Relaxed structures: amorphous Al59Y29Hf12 oxide

A learned potential made each cell by melting and quenching, and DFT then relaxed it at 0 K.

A cell of the glass, with its volume free (Al24Hf4O62Y12), relaxed in r2SCAN+rVV10:
102
Lattice="10.7635 0 0 0 10.7635 0 0 0 10.7635" pbc="T T T"
Y 9.195 3.982 0.064
Al 5.187 10.1 0.056
Hf 4.011 2.108 0.246
O 10.722 2.498 0.259
O 3.017 3.999 0.359
Y 3.207 7.706 0.443
O 1.206 6.605 0.509
O 9.692 8.188 0.923
O 5.162 8.611 1.128
Al 9.681 9.952 1.074
O 8.352 0.294 1.315
O 5.179 0.672 1.332
O 5.455 3.728 1.409
O 10.165 5.055 1.848
Y 1.185 1.876 1.988
Y 7.087 1.712 2.146
O 8.002 3.725 2.074
Al 3.495 4.217 2.149
Al 1.131 5.683 2.074
O 3.163 6.083 2.106
O 0.255 10.415 2.08
O 3.435 2.344 2.291
O 6.79 6.347 2.278
Al 6.078 7.942 2.416
O 2.527 8.592 2.586
Y 9.016 7.032 2.734
O 1.7 4.11 2.833
O 7.54 8.792 2.804
Al 9.382 4.054 3.136
Al 1.391 9.734 3.225
Hf 6.404 4.647 3.326
O 10.029 2.441 3.419
O 0.542 6.765 3.42
Al 3.292 7.266 3.419
O 2.22 0.473 3.567
Y 4.36 0.746 3.62
O 4.294 4.511 3.825
O 4.942 7.808 3.842
O 6.806 0.327 4.055
O 6.535 2.766 4.132
O 8.518 5.229 4.129
Al 7.803 9.597 4.334
O 8.998 8.038 4.725
Al 10.028 1.403 4.843
O 9.313 10.524 4.794
O 2.809 6.46 4.928
O 0.925 9.53 4.949
Y 2.29 3.482 4.999
Al 1.018 6.437 5.072
O 6.132 5.426 5.183
O 3.893 9.907 5.196
Al 7.092 1.606 5.302
O 0.851 1.688 5.527
O 3.584 1.758 5.454
Al 4.974 8.594 5.54
O 0.669 4.819 5.644
Al 4.398 5.563 5.551
O 6.727 8.913 5.672
Al 10.129 9.008 5.674
Hf 2.232 0.158 5.915
Y 7.685 6.666 5.913
O 8.75 2.031 5.965
O 0.334 7.482 6.358
O 4.759 7.095 6.539
O 6.183 1.109 6.673
O 3.813 4.323 6.698
O 9.274 9.322 7.252
O 8.641 5.503 7.376
Y 4.546 2.214 7.488
O 2.252 9.349 7.481
Al 9.263 1.828 7.658
Y 0.01 4.993 7.701
O 2.733 0.947 7.816
Al 1.35 7.896 7.78
Y 7.002 9.991 7.765
O 4.9 9.283 7.865
O 10.739 0.74 7.954
Al 5.175 7.557 8.215
O 1.711 6.309 8.329
O 6.958 7.399 8.254
O 1.68 3.528 8.443
O 8.109 0.936 8.528
O 9.856 3.154 8.621
Al 10.192 9.932 8.611
Al 3.514 10.251 8.604
Al 8.015 6.123 8.893
Y 3.244 4.918 9.073
O 0.338 8.484 9.156
Hf 0.929 1.984 9.314
O 4.649 0.795 9.464
O 4.942 3.384 9.452
O 4.331 6.766 9.493
O 9.633 6.082 9.709
O 7.288 5.001 9.994
O 6.781 10.059 10.024
O 3.495 9.534 10.203
O 9.679 10.51 10.156
Al 7.982 0.607 10.283
Al 10.617 7.334 10.453
Al 6.268 3.754 10.555
O 2.214 1.306 10.733
O 7.386 2.337 10.678

A cell of the glass, with its volume free (Al22Hf4O59Y12), relaxed in r2SCAN+rVV10:
97
Lattice="10.5155 0 0 0 10.5155 0 0 0 10.5155" pbc="T T T"
O 9.453 4.471 0.002
O 2.585 1.748 0.32
O 2.06 9.642 0.371
O 1.943 4.374 0.739
Al 1.011 8.256 0.786
Al 1.336 0.664 0.911
O 4.997 8.891 0.988
O 4.465 5.623 1.136
O 10.218 9.246 1.359
O 7.883 10 1.368
Al 7.365 2.255 1.494
O 2.236 7.151 1.452
Hf 3.496 3.099 1.578
O 9.786 6.264 1.596
Al 6.179 10.081 1.687
O 5.921 1.296 1.798
Al 9.099 4.613 1.763
O 6.678 6.788 1.835
O 7.453 4.002 2.017
Al 5.999 5.088 2.108
Y 8.499 7.941 2.34
Al 9.523 0.097 2.493
O 0.676 0.819 2.531
O 8.58 1.654 2.643
Y 1.259 5.584 2.725
O 5.031 3.633 2.843
O 3.376 1.545 2.875
Y 4.533 7.606 2.911
O 9.926 3.967 3.202
O 2.483 3.888 3.293
O 6.088 9.45 3.348
O 5.661 5.757 3.757
O 9.121 9.576 3.833
Y 5.29 1.514 3.975
Y 1.496 2.075 4.105
Al 8.868 2.683 4.095
O 3.034 6.327 4.111
O 0.563 7.173 4.093
O 8.282 6.766 4.302
O 3.338 8.855 4.305
Hf 4.077 4.607 4.523
O 7.268 2.721 4.887
Al 2.026 7.772 4.905
O 10.034 1.766 5.048
Al 6.776 6.17 5.118
Al 6.413 9.302 5.081
Al 9.796 6.75 5.203
O 5.929 7.69 5.521
O 2.764 1.202 5.644
O 4.817 2.941 5.583
O 5.148 10.457 5.642
Al 3.211 10.007 5.687
O 1.425 9.35 5.804
Y 9.744 10.185 5.816
O 2.605 4.018 6.057
O 7.79 4.997 6.089
O 5.355 5.263 6.131
O 10.499 5.278 6.11
Al 6.465 3.675 6.251
O 7.593 9.745 6.266
O 2.222 6.887 6.54
O 9.816 7.899 6.49
Al 3.396 2.452 6.745
Al 1.617 5.237 6.853
Al 9.152 4.851 7.192
Y 4.458 7.085 7.22
O 3.61 9.251 7.257
O 4.701 1.7 7.787
Hf 5.487 10.324 7.803
Y 1.269 8.508 7.916
O 6.684 3.503 8.027
Y 8.199 8.284 7.955
O 9.425 3.421 8.163
O 9.993 9.753 8.24
O 2.39 2.356 8.259
O 5.955 8.137 8.343
O 8.94 6.083 8.408
O 1.697 5.139 8.608
O 7.166 10.347 8.79
O 4.492 5.548 8.921
Al 5.515 4.133 9.205
Al 3.695 1.731 9.349
Al 8.097 3.668 9.401
O 3.284 7.778 9.429
O 4.324 0.064 9.542
Y 0.783 3.193 9.527
O 0.582 7.265 9.887
Y 8.876 0.133 9.967
O 6.84 4.861 10.113
Al 9.515 6.363 10.1
O 4.568 3.07 10.221
Hf 2.824 5.924 10.191
O 8.268 7.683 10.246
Y 6.138 6.972 10.259
O 0.072 1.346 10.44
O 7.878 2.198 10.363
Al 3.682 9.22 10.355
